Relaxed structures from a DFT study of these cases:
- bis(tert-butylimido)bis(dimethylamido)molybdenum adsorbed on a full inhibitor layer of trimethoxy(propyl)silane (bound by Si(nPr)(OMe)3 → SiC5H13O2* + CH3O*; 1.7 per nm²) on bare TiN(100)
- the reaction [CH3O]* + Mo(NtBu)2(NMe2)2 → NMe2* + [CH3O]Mo(NtBu)2(NMe2) (Mo(NtBu)2(NMe2)2 = bis(tert-butylimido)bis(dimethylamido)molybdenum) at a full inhibitor layer of trimethoxy(propyl)silane (bound by Si(nPr)(OMe)3 → SiC5H13O2* + CH3O*; 1.7 per nm²) on bare TiN(100)
- the reaction Mo(NtBu)2(NMe2)2 → Mo(NtBu)2(NMe2)* + NMe2* (Mo(NtBu)2(NMe2)2 = bis(tert-butylimido)bis(dimethylamido)molybdenum) at a full inhibitor layer of trimethoxy(propyl)silane (bound by Si(nPr)(OMe)3 → SiC5H13O2* + CH3O*; 1.7 per nm²) on bare TiN(100)
- bis(tert-butylimido)bis(dimethylamido)molybdenum adsorbed on a full inhibitor layer of trimethoxy(propyl)silane (bound by Si(nPr)(OMe)3 → SiC5H13O2* + CH3O*; 1.7 per nm²), less one molecule per cell, on bare TiN(100)
- the reaction [CH3O]* + Mo(NtBu)2(NMe2)2 → NMe2* + [CH3O]Mo(NtBu)2(NMe2) (Mo(NtBu)2(NMe2)2 = bis(tert-butylimido)bis(dimethylamido)molybdenum) at a full inhibitor layer of trimethoxy(propyl)silane (bound by Si(nPr)(OMe)3 → SiC5H13O2* + CH3O*; 1.7 per nm²), less one molecule per cell, on bare TiN(100)
- the reaction Mo(NtBu)2(NMe2)2 → Mo(NtBu)2(NMe2)* + NMe2* (Mo(NtBu)2(NMe2)2 = bis(tert-butylimido)bis(dimethylamido)molybdenum) at a full inhibitor layer of trimethoxy(propyl)silane (bound by Si(nPr)(OMe)3 → SiC5H13O2* + CH3O*; 1.7 per nm²), less one molecule per cell, on bare TiN(100)

They can include metastable forms and reference structures, such as a clean host or a free molecule. Learned potentials proposed many of the starting structures, and made any amorphous part.

A slab (C24H62MoN84O6Si2Ti80), relaxed in r2SCAN+rVV10 with the first 80 atoms held:
259
Lattice="13.3585 0 0 0 13.3585 0 0 0 30" pbc="T T F"
N 0 0 6
N 6.679 0 6
Ti 4.676 0.668 6
Ti 11.355 0.668 6
N 2.672 1.336 6
N 9.351 1.336 6
Ti 0.668 2.004 6
Ti 7.347 2.004 6
N 5.343 2.672 6
N 12.023 2.672 6
Ti 3.34 3.34 6
Ti 10.019 3.34 6
N 1.336 4.008 6
N 8.015 4.008 6
Ti 6.011 4.676 6
Ti 12.691 4.676 6
N 4.008 5.343 6
N 10.687 5.343 6
Ti 2.004 6.011 6
Ti 8.683 6.011 6
N 0 6.679 6
N 6.679 6.679 6
Ti 4.676 7.347 6
Ti 11.355 7.347 6
N 2.672 8.015 6
N 9.351 8.015 6
Ti 0.668 8.683 6
Ti 7.347 8.683 6
N 5.343 9.351 6
N 12.023 9.351 6
Ti 3.34 10.019 6
Ti 10.019 10.019 6
N 1.336 10.687 6
N 8.015 10.687 6
Ti 6.011 11.355 6
Ti 12.691 11.355 6
N 4.008 12.023 6
N 10.687 12.023 6
Ti 2.004 12.691 6
Ti 8.683 12.691 6
Ti 0 0 8.112
Ti 6.679 0 8.112
N 4.676 0.668 8.112
N 11.355 0.668 8.112
Ti 2.672 1.336 8.112
Ti 9.351 1.336 8.112
N 0.668 2.004 8.112
N 7.347 2.004 8.112
Ti 5.343 2.672 8.112
Ti 12.023 2.672 8.112
N 3.34 3.34 8.112
N 10.019 3.34 8.112
Ti 1.336 4.008 8.112
Ti 8.015 4.008 8.112
N 6.011 4.676 8.112
N 12.691 4.676 8.112
Ti 4.008 5.343 8.112
Ti 10.687 5.343 8.112
N 2.004 6.011 8.112
N 8.683 6.011 8.112
Ti 0 6.679 8.112
Ti 6.679 6.679 8.112
N 4.676 7.347 8.112
N 11.355 7.347 8.112
Ti 2.672 8.015 8.112
Ti 9.351 8.015 8.112
N 0.668 8.683 8.112
N 7.347 8.683 8.112
Ti 5.343 9.351 8.112
Ti 12.023 9.351 8.112
N 3.34 10.019 8.112
N 10.019 10.019 8.112
Ti 1.336 10.687 8.112
Ti 8.015 10.687 8.112
N 6.011 11.355 8.112
N 12.691 11.355 8.112
Ti 4.008 12.023 8.112
Ti 10.687 12.023 8.112
N 2.004 12.691 8.112
N 8.683 12.691 8.112
Ti 11.365 0.629 10.209
Ti 4.678 0.674 10.232
N 9.352 1.335 10.231
Ti 0.668 1.97 10.209
Ti 7.334 2.003 10.214
N 5.343 2.675 10.23
N 12.031 2.662 10.226
Ti 10.026 3.34 10.228
Ti 3.361 3.36 10.209
N 1.338 4.003 10.227
N 8.003 4.003 10.229
Ti 5.972 4.681 10.213
Ti 12.69 4.695 10.217
N 10.692 5.345 10.213
Ti 2.02 6.021 10.216
Ti 8.694 6.005 10.222
N 0.016 6.689 10.238
N 6.674 6.68 10.224
Ti 11.367 7.337 10.228
Ti 4.664 7.354 10.224
N 2.672 8.026 10.236
N 9.35 8.024 10.229
Ti 7.317 8.694 10.191
N 5.34 9.351 10.25
N 12.03 9.357 10.248
Ti 3.358 10.022 10.225
Ti 10.043 10.043 10.202
N 8.013 10.687 10.218
Ti 5.993 11.352 10.225
Ti 12.699 11.374 10.236
Ti 8.688 12.692 10.204
N 6.68 13.353 10.247
N 0.006 -0.001 10.257
N 2.669 1.323 10.268
N 4.002 5.355 10.269
Ti 0.678 8.713 10.256
N 1.341 10.679 10.263
N 3.993 12.031 10.28
N 10.689 12.022 10.265
Ti 1.983 12.655 10.319
Ti 9.451 1.316 12.207
Ti 12.043 2.69 12.207
Ti 1.352 3.993 12.203
Ti 8.048 4.102 12.202
Ti 10.654 5.24 12.212
Ti 6.664 6.674 12.205
Ti 9.27 8.033 12.198
Ti 12.048 9.45 12.239
Ti 8.029 10.689 12.197
N 4.7 0.696 12.34
Ti 2.681 1.342 12.281
N 0.671 2.021 12.308
Ti 5.227 2.747 12.267
N 6.02 4.699 12.331
Ti 0.09 6.627 12.269
N 4.682 7.348 12.323
Ti 2.682 8.031 12.252
N 0.648 8.68 12.342
N 7.373 8.681 12.297
N 3.37 10.007 12.31
N 10.011 9.991 12.299
Ti 4.022 12.039 12.34
N 8.669 12.705 12.293
Ti 6.643 13.247 12.276
Ti 13.312 0.016 12.412
N 11.352 0.675 12.375
N 3.318 3.339 12.365
N 10.017 3.326 12.399
N 12.694 4.66 12.37
N 1.996 6.019 12.352
N 8.678 6.024 12.38
N 6.017 11.348 12.39
N 12.688 11.346 12.381
N 1.991 12.693 12.4
Ti 5.376 9.351 12.492
Ti 1.408 10.704 12.546
Ti 10.63 12.003 12.504
N 7.404 2.029 12.624
Ti 3.986 5.388 12.576
N 11.327 7.329 12.64
Si 7.098 1.932 14.285
Si 11.455 7.064 14.318
H 1.696 8.028 14.292
O 10.317 11.838 14.345
O 5.648 2.735 14.427
O 3.923 5.391 14.427
O 13.093 6.725 14.502
H 6.376 7.191 14.538
N 5.626 9.161 14.474
N 0.157 0.225 14.571
O 6.82 0.323 14.589
H 3.407 8.597 14.642
N 1.76 10.779 14.571
H 8.289 11.791 14.588
Mo 2.076 12.653 14.646
H 0.876 2.215 14.724
H 10.586 4.711 14.695
H 12.46 2.049 14.795
H 9.125 10.214 14.761
H 7.574 8.462 14.881
H 10.057 1.382 14.961
H 8.387 5.489 14.992
C 6.512 8.176 15.011
C 2.394 8.433 15.029
O 10.996 8.472 15.021
H 4.966 11.081 14.99
C 9.207 11.299 14.951
H 12.558 11.762 15.027
C 0.066 1.587 15.089
H 1.397 5.69 15.093
H 6.712 10.845 15.114
H 3.843 3.228 15.228
H 8.747 3.49 15.193
H 13.238 4.758 15.17
C 10.537 5.686 15.206
C 0.336 5.737 15.345
H 13.084 9.357 15.257
C 5.739 10.357 15.261
H 4.283 1.515 15.419
C 4.659 2.54 15.438
H 8.88 7.075 15.443
C 12.655 12.762 15.433
C 8.319 2.545 15.541
H 11.656 13.196 15.483
C 9.094 6.022 15.633
C 1.819 9.731 15.607
H 5.531 5.285 15.712
C 4.498 5.666 15.655
H 4.522 6.743 15.85
H 2.472 7.68 15.818
C 9.449 1.559 15.86
H 5.334 12.988 15.853
C 6.377 13.298 15.899
H 9.234 11.434 16.046
H 9.035 0.581 16.119
H 11.146 5.519 16.108
H 6.351 8.014 16.09
C 0.398 9.492 16.1
H 0.089 1.579 16.185
H 5.654 10.149 16.342
H 6.997 12.483 16.268
N 2.511 13.248 16.269
H 5.098 2.777 16.41
H 0.221 6.017 16.396
C 10.77 8.727 16.401
H 13.07 12.704 16.444
H 7.77 2.798 16.459
H 3.924 5.192 16.467
H 3.698 10.304 16.529
H 6.471 0.782 16.59
H 9.698 8.687 16.612
H 11.137 9.727 16.627
H 10.843 2.985 16.724
H 0.358 8.599 16.731
H 0.058 10.347 16.686
C 2.671 10.107 16.816
C 10.347 2.048 16.99
H 11.288 8.008 17.042
H 1.784 2.32 17.148
C 8.812 5.72 17.099
H 11.121 1.316 17.228
H 9.01 4.673 17.334
H 2.275 10.998 17.289
H 7.771 5.935 17.352
H 3.519 2.312 17.481
H 2.66 9.285 17.538
C 2.57 0.347 17.647
C 2.564 1.882 17.769
H 9.446 6.327 17.751
H 4.725 0.284 17.878
H 9.762 2.229 17.897
H 0.439 0.356 18.092
H 3.933 12.096 18.22
H 1.191 12.134 18.326
C 3.845 13.177 18.323
C 1.342 13.207 18.433
H 2.378 2.165 18.808
H 3.837 0.072 19.387
H 1.473 0.074 19.495

A slab (C12H32N80O6Si2Ti80), relaxed in r2SCAN+rVV10 with the first 80 atoms held:
212
Lattice="13.3585 0 0 0 13.3585 0 0 0 25" pbc="T T F"
N 0 0 6
N 6.679 0 6
Ti 4.676 0.668 6
Ti 11.355 0.668 6
N 2.672 1.336 6
N 9.351 1.336 6
Ti 0.668 2.004 6
Ti 7.347 2.004 6
N 5.343 2.672 6
N 12.023 2.672 6
Ti 3.34 3.34 6
Ti 10.019 3.34 6
N 1.336 4.008 6
N 8.015 4.008 6
Ti 6.011 4.676 6
Ti 12.691 4.676 6
N 4.008 5.343 6
N 10.687 5.343 6
Ti 2.004 6.011 6
Ti 8.683 6.011 6
N 0 6.679 6
N 6.679 6.679 6
Ti 4.676 7.347 6
Ti 11.355 7.347 6
N 2.672 8.015 6
N 9.351 8.015 6
Ti 0.668 8.683 6
Ti 7.347 8.683 6
N 5.343 9.351 6
N 12.023 9.351 6
Ti 3.34 10.019 6
Ti 10.019 10.019 6
N 1.336 10.687 6
N 8.015 10.687 6
Ti 6.011 11.355 6
Ti 12.691 11.355 6
N 4.008 12.023 6
N 10.687 12.023 6
Ti 2.004 12.691 6
Ti 8.683 12.691 6
Ti 0 0 8.112
Ti 6.679 0 8.112
N 4.676 0.668 8.112
N 11.355 0.668 8.112
Ti 2.672 1.336 8.112
Ti 9.351 1.336 8.112
N 0.668 2.004 8.112
N 7.347 2.004 8.112
Ti 5.343 2.672 8.112
Ti 12.023 2.672 8.112
N 3.34 3.34 8.112
N 10.019 3.34 8.112
Ti 1.336 4.008 8.112
Ti 8.015 4.008 8.112
N 6.011 4.676 8.112
N 12.691 4.676 8.112
Ti 4.008 5.343 8.112
Ti 10.687 5.343 8.112
N 2.004 6.011 8.112
N 8.683 6.011 8.112
Ti 0 6.679 8.112
Ti 6.679 6.679 8.112
N 4.676 7.347 8.112
N 11.355 7.347 8.112
Ti 2.672 8.015 8.112
Ti 9.351 8.015 8.112
N 0.668 8.683 8.112
N 7.347 8.683 8.112
Ti 5.343 9.351 8.112
Ti 12.023 9.351 8.112
N 3.34 10.019 8.112
N 10.019 10.019 8.112
Ti 1.336 10.687 8.112
Ti 8.015 10.687 8.112
N 6.011 11.355 8.112
N 12.691 11.355 8.112
Ti 4.008 12.023 8.112
Ti 10.687 12.023 8.112
N 2.004 12.691 8.112
N 8.683 12.691 8.112
N 0 0 10.234
N 6.688 0.005 10.241
Ti 11.346 0.64 10.204
Ti 4.689 0.679 10.237
N 2.67 1.341 10.239
N 9.344 1.338 10.244
Ti 0.664 2.005 10.203
Ti 7.334 1.996 10.162
N 12.027 2.67 10.238
Ti 10.021 3.336 10.23
Ti 3.362 3.357 10.226
N 1.339 4.006 10.235
N 8.005 3.996 10.248
Ti 5.982 4.665 10.222
Ti 12.694 4.704 10.224
N 10.69 5.351 10.242
Ti 2.015 6.009 10.216
Ti 8.685 6.008 10.233
N 0.005 6.681 10.24
N 6.676 6.675 10.232
Ti 4.669 7.317 10.202
Ti 11.359 7.354 10.181
N 2.672 8.017 10.235
N 9.359 8.02 10.242
Ti 0.643 8.674 10.239
Ti 7.352 8.682 10.214
N 5.345 9.346 10.236
N 12.02 9.35 10.241
Ti 3.345 10.013 10.205
Ti 10.045 10.036 10.223
N 1.332 10.684 10.236
N 8.018 10.685 10.234
Ti 6.012 11.378 10.23
Ti 12.666 11.352 10.223
N 4.004 12.024 10.231
Ti 2.002 12.689 10.207
Ti 8.694 12.692 10.222
N 5.349 2.669 10.25
N 4.004 5.342 10.266
N 10.683 12.024 10.265
Ti 2.648 1.306 12.22
Ti 9.446 1.323 12.229
Ti 12.046 2.686 12.221
Ti 1.353 3.982 12.222
Ti 8.045 4.083 12.233
Ti 10.664 5.258 12.23
Ti 6.656 6.666 12.217
Ti 2.688 8.034 12.22
Ti 9.246 8.02 12.236
Ti 5.358 9.366 12.223
Ti 1.368 10.687 12.217
Ti 8.038 10.683 12.219
Ti 3.983 12.016 12.217
Ti 13.341 13.349 12.225
Ti 5.22 2.733 12.298
N 6.019 4.678 12.338
Ti 0.123 6.632 12.276
N 4.679 7.368 12.337
Ti 12.045 9.491 12.286
N 10.005 10.009 12.342
N 8.677 12.697 12.336
Ti 6.636 13.22 12.284
N 4.662 0.661 12.369
N 11.365 0.686 12.357
N 0.667 1.998 12.382
N 3.318 3.328 12.381
N 10.028 3.335 12.409
N 12.698 4.669 12.381
N 2.007 6.018 12.372
N 8.674 6.006 12.398
N 0.678 8.694 12.357
N 7.337 8.68 12.394
N 3.34 10.017 12.387
N 6.002 11.335 12.401
N 12.708 11.369 12.372
N 2.001 12.689 12.387
Ti 3.987 5.382 12.516
Ti 10.659 12.036 12.532
N 11.305 7.318 12.724
N 7.407 2.03 12.763
Si 7.008 1.793 14.386
O 4.084 5.449 14.416
Si 11.721 7.499 14.356
O 10.6 12.013 14.417
O 6.708 0.148 14.479
O 5.573 2.624 14.533
O 13.225 6.794 14.538
O 11.968 9.144 14.483
H 8.702 7.225 14.581
H 6.1 5.712 14.816
H 8.885 10.901 14.784
H 13.111 4.81 15.146
H 8.773 4.194 15.224
C 5.094 6.013 15.175
H 5.054 7.115 15.158
H 9.326 8.736 15.246
H 0.476 9.634 15.232
H 4.919 12.777 15.215
H 1.343 5.607 15.293
C 9.582 11.621 15.263
H 3.95 1.654 15.381
C 0.266 5.738 15.413
C 12.777 9.823 15.441
H 12.55 10.885 15.352
H 6.342 11.728 15.409
C 5.988 12.759 15.446
H 9.139 1.709 15.521
C 4.571 2.54 15.546
H 3.963 3.441 15.468
C 9.173 7.674 15.467
H 8.971 12.476 15.59
H 10.419 5.905 15.725
C 10.533 6.994 15.689
C 8.18 2.186 15.77
C 8.4 3.661 16.11
H 5.027 5.694 16.228
H 9.98 11.123 16.161
H 7.441 4.128 16.358
H 0.04 6.001 16.449
H 7.263 8.057 16.414
H 6.152 13.164 16.449
H 5.035 2.48 16.535
H 12.54 9.474 16.45
C 8.202 7.543 16.633
H 7.829 1.656 16.668
H 10.948 7.289 16.662
H 7.966 6.496 16.836
H 10.363 3.432 16.997
C 9.381 3.83 17.265
H 8.622 7.978 17.544
H 9.506 4.875 17.551
H 9.034 3.282 18.145

A slab (C24H62MoN84O6Si2Ti80), relaxed in r2SCAN+rVV10 with the first 80 atoms held:
259
Lattice="13.3585 0 0 0 13.3585 0 0 0 30" pbc="T T F"
N 0 0 6
N 6.679 0 6
Ti 4.676 0.668 6
Ti 11.355 0.668 6
N 2.672 1.336 6
N 9.351 1.336 6
Ti 0.668 2.004 6
Ti 7.347 2.004 6
N 5.343 2.672 6
N 12.023 2.672 6
Ti 3.34 3.34 6
Ti 10.019 3.34 6
N 1.336 4.008 6
N 8.015 4.008 6
Ti 6.011 4.676 6
Ti 12.691 4.676 6
N 4.008 5.343 6
N 10.687 5.343 6
Ti 2.004 6.011 6
Ti 8.683 6.011 6
N 0 6.679 6
N 6.679 6.679 6
Ti 4.676 7.347 6
Ti 11.355 7.347 6
N 2.672 8.015 6
N 9.351 8.015 6
Ti 0.668 8.683 6
Ti 7.347 8.683 6
N 5.343 9.351 6
N 12.023 9.351 6
Ti 3.34 10.019 6
Ti 10.019 10.019 6
N 1.336 10.687 6
N 8.015 10.687 6
Ti 6.011 11.355 6
Ti 12.691 11.355 6
N 4.008 12.023 6
N 10.687 12.023 6
Ti 2.004 12.691 6
Ti 8.683 12.691 6
Ti 0 0 8.112
Ti 6.679 0 8.112
N 4.676 0.668 8.112
N 11.355 0.668 8.112
Ti 2.672 1.336 8.112
Ti 9.351 1.336 8.112
N 0.668 2.004 8.112
N 7.347 2.004 8.112
Ti 5.343 2.672 8.112
Ti 12.023 2.672 8.112
N 3.34 3.34 8.112
N 10.019 3.34 8.112
Ti 1.336 4.008 8.112
Ti 8.015 4.008 8.112
N 6.011 4.676 8.112
N 12.691 4.676 8.112
Ti 4.008 5.343 8.112
Ti 10.687 5.343 8.112
N 2.004 6.011 8.112
N 8.683 6.011 8.112
Ti 0 6.679 8.112
Ti 6.679 6.679 8.112
N 4.676 7.347 8.112
N 11.355 7.347 8.112
Ti 2.672 8.015 8.112
Ti 9.351 8.015 8.112
N 0.668 8.683 8.112
N 7.347 8.683 8.112
Ti 5.343 9.351 8.112
Ti 12.023 9.351 8.112
N 3.34 10.019 8.112
N 10.019 10.019 8.112
Ti 1.336 10.687 8.112
Ti 8.015 10.687 8.112
N 6.011 11.355 8.112
N 12.691 11.355 8.112
Ti 4.008 12.023 8.112
Ti 10.687 12.023 8.112
N 2.004 12.691 8.112
N 8.683 12.691 8.112
Ti 7.331 1.996 10.136
Ti 11.365 0.641 10.216
Ti 4.694 0.677 10.24
N 2.673 1.338 10.233
N 9.345 1.333 10.239
Ti 0.655 1.981 10.194
N 5.351 2.668 10.25
N 12.022 2.668 10.214
Ti 10.016 3.325 10.229
Ti 3.365 3.354 10.222
N 1.339 4.001 10.222
N 8.001 3.995 10.247
Ti 5.98 4.663 10.22
Ti 12.689 4.691 10.212
N 10.685 5.345 10.233
Ti 2.017 6.014 10.205
Ti 8.681 6.011 10.225
N 0.004 6.677 10.231
N 6.674 6.676 10.229
Ti 4.671 7.319 10.201
Ti 11.355 7.354 10.203
N 2.671 8.02 10.233
N 9.357 8.018 10.238
Ti 0.64 8.678 10.236
Ti 7.354 8.686 10.215
N 5.345 9.35 10.238
Ti 3.342 10.019 10.205
Ti 10.049 10.025 10.249
N 1.332 10.686 10.243
N 8.025 10.688 10.245
Ti 6.019 11.38 10.234
N 4.002 12.027 10.236
Ti 1.981 12.695 10.225
Ti 8.69 12.695 10.237
N 6.689 0.008 10.251
N 4.003 5.343 10.261
N 12.023 9.357 10.256
Ti 12.681 11.366 10.259
N 10.687 12.022 10.28
N 13.357 13.356 10.259
Ti 2.656 1.306 12.215
Ti 9.425 1.324 12.228
Ti 12.031 2.687 12.21
Ti 1.357 3.985 12.194
Ti 8.038 4.072 12.231
Ti 10.654 5.245 12.21
Ti 6.646 6.664 12.211
Ti 2.687 8.034 12.213
Ti 9.238 8.03 12.24
Ti 5.359 9.368 12.224
Ti 1.361 10.696 12.232
Ti 8.044 10.691 12.232
Ti 3.991 12.016 12.219
N 11.347 0.692 12.319
N 0.678 2.014 12.277
Ti 5.211 2.736 12.302
N 6.014 4.681 12.339
N 12.697 4.658 12.347
Ti 0.118 6.605 12.259
N 4.677 7.371 12.332
N 0.682 8.677 12.341
Ti 12.051 9.47 12.31
Ti 6.646 13.233 12.308
Ti 13.336 0.016 12.386
N 4.667 0.664 12.371
N 3.313 3.33 12.378
N 10.02 3.331 12.403
N 2.003 6.015 12.358
N 8.668 5.999 12.372
N 7.33 8.68 12.392
N 3.34 10.017 12.385
N 10.015 10.01 12.409
N 6.007 11.343 12.412
N 12.714 11.363 12.429
Ti 10.707 12.035 12.413
N 2.01 12.693 12.391
N 8.683 12.695 12.351
Ti 3.981 5.382 12.504
N 11.3 7.297 12.663
N 7.42 2.058 12.839
H 12.807 2.634 14.232
Si 11.673 7.391 14.314
Si 6.959 1.859 14.448
O 4.039 5.472 14.405
H 8.601 6.98 14.42
O 6.716 0.202 14.536
H 1.559 1.939 14.529
O 5.484 2.631 14.51
O 13.116 6.577 14.487
O 12.128 8.986 14.518
H 9.557 0.566 14.6
H 11.383 1.588 14.62
N 13.269 0.619 14.715
O 10.958 12.405 14.656
H 6.021 5.929 14.802
H 1.971 0.25 14.947
C 12.42 1.805 14.861
H 0.771 8.606 14.929
H 9.205 8.579 14.859
H 8.893 12.334 14.922
H 0.252 10.305 15
H 2.828 11.606 15.04
C 1.253 1.054 15.114
C 9.759 12.971 15.125
H 13.01 4.644 15.227
H 1.259 5.427 15.249
C 4.991 6.118 15.171
H 4.843 7.211 15.178
C 9.043 7.56 15.237
C 13.331 9.282 15.235
H 4.886 12.89 15.224
H 3.867 1.716 15.416
H 3.898 3.505 15.439
H 8.333 4.457 15.379
C 0.188 5.579 15.406
C 4.497 2.6 15.538
H 10.03 10.506 15.452
H 6.267 11.797 15.467
C 5.946 12.84 15.487
H 10.297 5.823 15.649
C 10.397 6.913 15.581
H 2.417 9.991 15.619
H 8.977 2.053 15.822
H 12.456 2.202 15.881
C 7.945 2.4 15.933
C 2.844 10.949 15.915
H 7.153 8.219 16.048
H 1.296 1.347 16.172
C 7.961 3.897 16.25
H 4.964 5.77 16.216
H 3.885 10.775 16.202
Mo 12.493 12.53 16.208
H 9.795 13.195 16.197
H 13.143 9.223 16.307
H 6.942 4.26 16.42
H 0.015 5.911 16.433
C 8.02 7.633 16.365
H 4.977 2.568 16.522
C 10.173 10.413 16.526
H 6.09 13.245 16.493
H 7.66 6.642 16.64
H 10.752 7.249 16.565
N 0.741 11.956 16.646
H 3.093 0.131 16.827
H 7.558 1.851 16.805
H 10.118 9.35 16.788
N 11.454 10.924 16.924
H 9.327 10.903 17.048
C 2.063 11.579 17.08
H 9.862 3.858 17.28
H 8.436 8.105 17.258
N 12.049 0.366 17.412
C 8.836 4.187 17.464
C 2.851 12.784 17.619
H 8.866 5.247 17.717
H 11.952 3.023 17.83
H 1.352 9.688 17.9
H 3.787 12.439 18.067
H 0.225 2.44 18.203
C 1.946 10.547 18.214
H 8.472 3.641 18.338
C 11.732 10.491 18.271
H 9.933 1.582 18.405
H 11.679 9.39 18.354
H 2.278 13.311 18.382
C 12.547 2.456 18.548
H 2.942 10.196 18.491
H 12.718 10.81 18.595
C 12.009 1.025 18.691
H 10.997 10.89 18.995
C 10.543 1.065 19.147
H 1.48 10.993 19.094
H 10.161 0.049 19.26
H 0.52 0.178 19.383
H 12.506 2.971 19.51
C 12.849 0.275 19.728
H 12.447 12.635 19.898
H 10.448 1.586 20.104
H 12.848 0.817 20.677

A slab (C13H35N81O5Si2Ti80), relaxed in r2SCAN+rVV10 with the first 80 atoms held:
216
Lattice="13.3585 0 0 0 13.3585 0 0 0 30" pbc="T T F"
N 0 0 6
N 6.679 0 6
Ti 4.676 0.668 6
Ti 11.355 0.668 6
N 2.672 1.336 6
N 9.351 1.336 6
Ti 0.668 2.004 6
Ti 7.347 2.004 6
N 5.343 2.672 6
N 12.023 2.672 6
Ti 3.34 3.34 6
Ti 10.019 3.34 6
N 1.336 4.008 6
N 8.015 4.008 6
Ti 6.011 4.676 6
Ti 12.691 4.676 6
N 4.008 5.343 6
N 10.687 5.343 6
Ti 2.004 6.011 6
Ti 8.683 6.011 6
N 0 6.679 6
N 6.679 6.679 6
Ti 4.676 7.347 6
Ti 11.355 7.347 6
N 2.672 8.015 6
N 9.351 8.015 6
Ti 0.668 8.683 6
Ti 7.347 8.683 6
N 5.343 9.351 6
N 12.023 9.351 6
Ti 3.34 10.019 6
Ti 10.019 10.019 6
N 1.336 10.687 6
N 8.015 10.687 6
Ti 6.011 11.355 6
Ti 12.691 11.355 6
N 4.008 12.023 6
N 10.687 12.023 6
Ti 2.004 12.691 6
Ti 8.683 12.691 6
Ti 0 0 8.112
Ti 6.679 0 8.112
N 4.676 0.668 8.112
N 11.355 0.668 8.112
Ti 2.672 1.336 8.112
Ti 9.351 1.336 8.112
N 0.668 2.004 8.112
N 7.347 2.004 8.112
Ti 5.343 2.672 8.112
Ti 12.023 2.672 8.112
N 3.34 3.34 8.112
N 10.019 3.34 8.112
Ti 1.336 4.008 8.112
Ti 8.015 4.008 8.112
N 6.011 4.676 8.112
N 12.691 4.676 8.112
Ti 4.008 5.343 8.112
Ti 10.687 5.343 8.112
N 2.004 6.011 8.112
N 8.683 6.011 8.112
Ti 0 6.679 8.112
Ti 6.679 6.679 8.112
N 4.676 7.347 8.112
N 11.355 7.347 8.112
Ti 2.672 8.015 8.112
Ti 9.351 8.015 8.112
N 0.668 8.683 8.112
N 7.347 8.683 8.112
Ti 5.343 9.351 8.112
Ti 12.023 9.351 8.112
N 3.34 10.019 8.112
N 10.019 10.019 8.112
Ti 1.336 10.687 8.112
Ti 8.015 10.687 8.112
N 6.011 11.355 8.112
N 12.691 11.355 8.112
Ti 4.008 12.023 8.112
Ti 10.687 12.023 8.112
N 2.004 12.691 8.112
N 8.683 12.691 8.112
N 6.679 0.008 10.236
Ti 4.694 0.676 10.243
Ti 11.385 0.656 10.21
N 2.674 1.34 10.239
N 9.352 1.335 10.246
Ti 0.658 1.972 10.204
Ti 7.333 2 10.158
N 12.028 2.674 10.239
Ti 10.015 3.334 10.231
Ti 3.361 3.357 10.227
N 1.338 4 10.238
N 8.004 3.998 10.249
Ti 5.984 4.665 10.226
Ti 12.695 4.697 10.225
N 10.69 5.347 10.243
Ti 2.017 6.015 10.214
Ti 8.689 6.01 10.235
N 0.007 6.677 10.239
N 6.677 6.675 10.235
Ti 4.67 7.316 10.201
Ti 11.361 7.352 10.19
N 2.671 8.019 10.235
N 9.355 8.013 10.237
Ti 0.64 8.671 10.238
Ti 7.348 8.682 10.212
N 5.343 9.347 10.234
N 12.025 9.359 10.238
Ti 3.343 10.017 10.207
Ti 10.041 10.004 10.224
N 1.338 10.683 10.235
N 8.021 10.685 10.233
Ti 6.017 11.374 10.224
Ti 12.699 11.369 10.214
N 3.997 12.026 10.235
N 10.681 12.025 10.237
Ti 1.97 12.704 10.208
Ti 8.661 12.706 10.22
N 5.347 2.67 10.254
N 4.004 5.342 10.265
N 0 13.357 10.252
Ti 2.646 1.308 12.22
Ti 9.439 1.326 12.231
Ti 12.043 2.68 12.224
Ti 1.356 3.988 12.219
Ti 8.045 4.081 12.237
Ti 10.66 5.257 12.234
Ti 6.661 6.665 12.221
Ti 2.688 8.037 12.22
Ti 9.253 8.034 12.235
Ti 5.358 9.366 12.221
Ti 1.359 10.69 12.22
Ti 8.038 10.684 12.218
Ti 3.988 12.011 12.213
Ti 10.66 12.024 12.22
N 0.673 2.014 12.342
Ti 5.216 2.733 12.304
N 6.019 4.679 12.343
Ti 0.12 6.629 12.274
N 4.68 7.37 12.335
Ti 12.043 9.477 12.277
Ti 6.651 13.216 12.286
N 4.663 0.66 12.369
N 11.346 0.673 12.369
N 3.317 3.329 12.384
N 10.028 3.334 12.412
N 12.698 4.668 12.38
N 2.006 6.018 12.37
N 8.677 6.01 12.409
N 0.678 8.691 12.354
N 7.337 8.681 12.393
N 3.34 10.018 12.388
N 10.009 10.018 12.374
N 6.003 11.334 12.399
N 12.685 11.358 12.365
N 2.014 12.685 12.358
N 8.691 12.691 12.369
Ti 3.988 5.385 12.515
Ti 13.344 13.338 12.514
N 11.311 7.332 12.716
N 7.408 2.028 12.778
Si 11.718 7.517 14.349
Si 7 1.783 14.397
O 4.081 5.467 14.415
N 0.021 0.04 14.516
O 6.702 0.135 14.492
O 5.565 2.612 14.544
O 13.201 6.775 14.541
O 12.032 9.155 14.502
H 8.759 7.837 14.625
H 2.041 0.534 14.705
H 6.1 5.651 14.833
H 11.434 12.698 14.868
H 5.121 7.115 15.103
H 13.114 10.791 15.094
H 4.812 12.911 15.105
C 1.083 0.71 15.213
H 8.676 4.204 15.21
H 13.048 4.794 15.157
C 5.108 6.014 15.166
H 0.629 9.236 15.197
C 12.181 0.01 15.308
H 0.941 1.808 15.278
H 1.3 5.556 15.285
H 11.695 1.004 15.4
C 0.227 5.712 15.415
C 13.027 9.734 15.353
H 6.13 11.749 15.383
C 5.86 12.804 15.405
H 3.964 1.731 15.526
H 9.138 1.718 15.517
H 4.007 3.517 15.488
H 10.216 5.962 15.496
C 4.604 2.613 15.601
C 10.49 7.014 15.647
C 9.232 7.892 15.618
C 8.174 2.177 15.78
H 9.512 8.94 15.758
C 8.376 3.655 16.115
H 1.197 0.339 16.246
H 5.011 5.745 16.23
H 12.377 13.015 16.335
H 7.422 4.094 16.425
H 12.725 9.634 16.399
H 5.988 13.194 16.419
H 0.019 5.984 16.453
H 7.834 6.464 16.453
H 5.112 2.612 16.57
H 10.956 7.064 16.641
C 8.179 7.483 16.639
H 7.309 8.142 16.593
H 7.841 1.64 16.679
H 10.403 3.504 16.863
C 9.423 3.852 17.204
H 9.519 4.898 17.497
H 8.58 7.521 17.655
H 9.162 3.276 18.095
